Relaxed structures from a DFT study of these cases:
- tricarbonyl(trimethylenemethane)ruthenium adsorbed on a disordered RuO2 layer on Ru(0001), with 3.8 OH per nm² (a model of ruthenium's native oxide)
- the reaction O-H* + Ru(tmm)(CO)3 → O-Ru(CO)3(tmm·H)* (Ru(tmm)(CO)3 = tricarbonyl(trimethylenemethane)ruthenium) on a disordered RuO2 layer on Ru(0001), with 3.8 OH per nm² (a model of ruthenium's native oxide)
- the reaction Ru(tmm)(CO)3 → Ru(tmm)(CO)2* + CO* (and then CO leaves to the gas; Ru(tmm)(CO)3 = tricarbonyl(trimethylenemethane)ruthenium) on a disordered RuO2 layer on Ru(0001), with 3.8 OH per nm² (a model of ruthenium's native oxide)
- the reaction Ru(tmm)(CO)3 → C7H5O3Ru* + H* (by C-H scission; Ru(tmm)(CO)3 = tricarbonyl(trimethylenemethane)ruthenium) on a disordered RuO2 layer on Ru(0001), with 3.8 OH per nm² (a model of ruthenium's native oxide)
- the reaction Ru(tmm)(CO)3 → Ru(tmm)(CO)2* + CO (Ru(tmm)(CO)3 = tricarbonyl(trimethylenemethane)ruthenium) on a disordered RuO2 layer on Ru(0001), with 3.8 OH per nm² (a model of ruthenium's native oxide)
- the reaction Ru(tmm)(CO)3 → Ru(CO)3* + tmm* (Ru(tmm)(CO)3 = tricarbonyl(trimethylenemethane)ruthenium) on a disordered RuO2 layer on Ru(0001), with 3.8 OH per nm² (a model of ruthenium's native oxide)

They can include metastable forms and reference structures, such as a clean host or a free molecule. Learned potentials proposed many of the starting structures, and made any amorphous part.

A slab (C7H12O38Ru92, net moment 6.8 μB), relaxed in r2SCAN+rVV10 with the first 25 atoms held:
149
Lattice="13.485 0 0 -6.7425 11.6784 0 0 0 30" pbc="T T F"
Ru 1.348 0.779 6
Ru 4.045 0.779 6
Ru 6.742 0.779 6
Ru 9.439 0.779 6
Ru 12.136 0.779 6
Ru 0 3.114 6
Ru 2.697 3.114 6
Ru 5.394 3.114 6
Ru 8.091 3.114 6
Ru 10.788 3.114 6
Ru -1.349 5.45 6
Ru 1.348 5.45 6
Ru 4.045 5.45 6
Ru 6.742 5.45 6
Ru 9.439 5.45 6
Ru -2.697 7.786 6
Ru 0 7.786 6
Ru 2.697 7.786 6
Ru 5.394 7.786 6
Ru 8.091 7.786 6
Ru -4.046 10.121 6
Ru -1.349 10.121 6
Ru 1.348 10.121 6
Ru 4.045 10.121 6
Ru 6.742 10.121 6
Ru 5.383 1.562 8.023
Ru 1.334 3.902 8.025
Ru 4.034 3.908 8.037
Ru 6.737 3.885 8.037
Ru 9.43 3.885 8.029
Ru -2.677 6.216 8.037
Ru -0.031 6.241 8.045
Ru -4.04 8.541 8.038
Ru -1.347 8.561 8.042
Ru 6.744 8.551 8.011
Ru -5.371 10.918 8.025
Ru -2.707 10.894 8.028
Ru 0.012 1.542 8.076
Ru 10.782 1.535 8.085
Ru 2.669 1.56 8.065
Ru 8.104 1.553 8.07
Ru -1.358 3.906 8.063
Ru 2.726 6.244 8.052
Ru 5.408 6.217 8.07
Ru 8.082 6.234 8.058
Ru 1.355 8.573 8.053
Ru 4.071 8.595 8.073
Ru 0.007 10.89 8.06
Ru 2.715 10.888 8.096
Ru 5.39 10.911 8.05
Ru 1.345 5.53 10.03
Ru 6.834 10.23 10.028
Ru 6.677 0.75 10.09
Ru 4.04 0.864 10.102
Ru 8.118 3.05 10.127
Ru 5.357 3.095 10.088
Ru 10.741 3.089 10.068
Ru -0.028 3.185 10.078
Ru 2.618 3.17 10.109
Ru 6.77 5.357 10.132
Ru 9.437 5.408 10.067
Ru -2.69 7.726 10.086
Ru 5.431 7.715 10.143
Ru -0.016 7.812 10.125
Ru 2.773 7.808 10.116
Ru 8.171 7.778 10.121
Ru -3.969 10.051 10.1
Ru -1.306 10.132 10.12
Ru 1.323 0.829 10.239
Ru 9.421 0.855 10.233
Ru 12.183 0.852 10.183
Ru 4.093 5.462 10.152
Ru 1.248 10.035 10.181
Ru -1.305 5.447 10.266
Ru 4.247 10.074 10.279
O 2.608 10.789 11.402
O -0.665 4.213 11.811
O -2.817 9.785 11.835
O 8.784 2.312 11.887
O 6.548 0.561 12.001
O 4.01 1.313 11.982
O 9.508 5.022 12.001
O 1.162 6.056 11.988
O 12.142 1.255 12.104
O 2.266 3.492 12.081
O 5.665 7.443 12.052
O 8.467 7.628 12.116
O 2.939 7.976 12.097
O 6.82 4.852 12.216
Ru 6.861 8.938 12.217
O 5.152 10.027 12.181
O 1.381 1.061 12.254
Ru 6.593 11.429 12.298
Ru -3.881 11.498 12.342
Ru 6.826 2.439 12.442
Ru 4.134 3.265 12.35
O 4.13 5.3 12.376
Ru -3.01 7.934 12.639
Ru -0.324 7.433 12.662
Ru -0.885 10.361 12.704
Ru -2.174 5.356 12.845
Ru 1.694 9.395 12.819
O -5.374 10.266 12.88
Ru 0.88 4.494 13.146
Ru 8.205 5.834 13.224
Ru 2.625 6.426 13.25
Ru 5.741 6.005 13.453
O 5.342 2.749 13.582
O -1.459 8.649 13.579
H 3.744 10.604 13.659
O 10.96 3.634 13.804
O -0.514 5.774 13.827
O 0.599 10.602 13.805
O -3.44 6.477 13.858
O 1.229 7.82 13.86
O -2.45 11.225 13.854
H 7.683 0.664 13.981
O 10.367 1.038 13.955
O 0.221 3.036 13.996
H 4.581 0.437 14.114
Ru 9.255 2.691 14.144
O 7.558 1.625 14.17
Ru 12.108 2.009 14.151
O 13.109 0.234 14.322
O 8.234 4.311 14.304
O 7.132 7.046 14.283
C 3.145 9.947 14.286
H 3.677 9 14.39
O 4.235 6.939 14.455
O 2.309 4.847 14.562
H 5.841 11.281 14.829
H 6.451 4.32 15.049
O 5.641 4.855 14.964
H 4.198 6.442 15.288
H 1.863 5.117 15.378
C 2.999 10.523 15.668
H 0.989 11.349 15.762
Ru 10.303 1.013 15.929
C -1.222 2.384 15.994
H 5.103 10.126 16.012
C 9.081 2.688 16.136
C 1.921 11.211 16.286
C 4.205 10.576 16.428
O -0.707 2.84 16.922
O 8.491 3.259 16.958
H 1.837 11.152 17.365
H 4.155 10.501 17.508
C 10.47 1.226 17.806
O 10.601 1.387 18.929

A slab (C6H12O37Ru92, net moment 4 μB), relaxed in r2SCAN+rVV10 with the first 25 atoms held:
147
Lattice="13.485 0 0 -6.7425 11.6784 0 0 0 30" pbc="T T F"
Ru 1.348 0.779 6
Ru 4.045 0.779 6
Ru 6.742 0.779 6
Ru 9.44 0.779 6
Ru 12.136 0.779 6
Ru 0 3.114 6
Ru 2.697 3.114 6
Ru 5.394 3.114 6
Ru 8.091 3.114 6
Ru 10.788 3.114 6
Ru -1.348 5.45 6
Ru 1.348 5.45 6
Ru 4.045 5.45 6
Ru 6.742 5.45 6
Ru 9.44 5.45 6
Ru -2.697 7.786 6
Ru 0 7.786 6
Ru 2.697 7.786 6
Ru 5.394 7.786 6
Ru 8.091 7.786 6
Ru -4.045 10.121 6
Ru -1.348 10.121 6
Ru 1.348 10.121 6
Ru 4.045 10.121 6
Ru 6.742 10.121 6
Ru 5.385 1.56 8.029
Ru 1.338 3.9 8.027
Ru 4.034 3.902 8.04
Ru 9.433 3.879 8.012
Ru -2.679 6.225 8.021
Ru -0.017 6.244 8.035
Ru -4.043 8.545 8.04
Ru -1.345 8.568 8.049
Ru 1.355 8.567 8.039
Ru 6.744 8.558 8.016
Ru -5.375 10.917 8.036
Ru -2.702 10.89 8.037
Ru 0.006 1.537 8.068
Ru 8.099 1.547 8.065
Ru 10.782 1.543 8.073
Ru 2.666 1.565 8.074
Ru -1.36 3.894 8.057
Ru 6.745 3.881 8.061
Ru 2.73 6.238 8.056
Ru 5.411 6.209 8.074
Ru 8.074 6.237 8.053
Ru 4.071 8.589 8.069
Ru -0.001 10.893 8.058
Ru 2.713 10.887 8.105
Ru 5.391 10.913 8.069
Ru 9.441 5.42 10.03
Ru 1.346 5.529 10.034
Ru 6.684 0.756 10.108
Ru 4.032 0.872 10.103
Ru 5.385 3.089 10.105
Ru 8.093 3.057 10.111
Ru 10.739 3.092 10.057
Ru -0.031 3.188 10.075
Ru 2.602 3.169 10.138
Ru 6.775 5.358 10.145
Ru -2.688 7.738 10.083
Ru 5.432 7.697 10.144
Ru -0.013 7.796 10.117
Ru 2.778 7.795 10.111
Ru 8.168 7.78 10.124
Ru 1.247 10.029 10.15
Ru -3.991 10.065 10.101
Ru 6.823 10.252 10.061
Ru 1.308 0.83 10.226
Ru 9.433 0.848 10.202
Ru 12.165 0.811 10.182
Ru -1.301 5.437 10.166
Ru 4.103 5.456 10.159
Ru -1.302 10.128 10.154
Ru 4.256 10.05 10.286
O 2.604 10.754 11.394
O -0.579 4.275 11.771
O -2.728 9.891 11.812
O 9.51 5.109 11.945
O 6.576 0.587 12.029
O 3.989 1.316 11.978
O 8.886 2.188 11.95
O 1.199 6.102 12.009
O 5.707 7.388 12.043
O 2.243 3.475 12.106
O 8.466 7.659 12.121
O 2.981 7.965 12.092
O 11.898 1.113 12.204
Ru 6.829 8.926 12.242
O 5.086 9.96 12.235
O 1.296 1.025 12.258
Ru 4.114 3.277 12.343
O 6.896 4.791 12.281
Ru -3.916 11.514 12.345
O 4.157 5.297 12.392
Ru 6.529 11.362 12.377
Ru 6.859 2.482 12.456
Ru -2.986 8.043 12.619
Ru -2.146 5.502 12.695
Ru -0.268 7.501 12.678
Ru 1.694 9.374 12.672
Ru -0.809 10.455 12.765
O -5.396 10.263 12.909
Ru 0.877 4.56 13.157
Ru 8.261 5.865 13.248
O 11.005 3.682 13.308
Ru 2.68 6.436 13.266
Ru 5.806 5.982 13.477
O 5.338 2.753 13.552
O -1.428 8.726 13.573
Ru 12.077 2.101 13.815
Ru 9.319 2.79 13.774
O -0.541 5.841 13.771
O -3.378 6.543 13.808
O 0.767 10.591 13.764
O 1.277 7.835 13.922
O -2.442 11.259 13.858
H 7.732 0.787 14.142
O 0.123 3.032 14.052
H 4.545 0.472 14.155
O 7.647 1.76 14.229
O 8.446 4.297 14.341
O 7.148 7.047 14.313
O 12.914 0.301 14.381
O 4.307 6.979 14.4
O 2.311 4.898 14.586
H 5.51 11.434 14.826
O 10.553 1.919 14.88
H 6.418 4.182 15.019
O 5.684 4.816 14.973
H 4.271 6.632 15.304
H 1.9 5.289 15.384
H -1.656 7.09 15.618
H -0.04 5.248 16.048
Ru 1.021 8.016 16.169
C 0.853 9.889 16.31
C -1.206 7.636 16.437
O 0.71 10.986 16.619
C 2.836 8.02 16.666
C 0.43 5.869 16.804
H -1.738 8.512 16.786
O 3.865 8.034 17.186
C -0.336 6.956 17.327
H 1.123 5.374 17.476
C 0.398 7.811 18.221
H -0.094 8.692 18.616
H 1.145 7.366 18.867
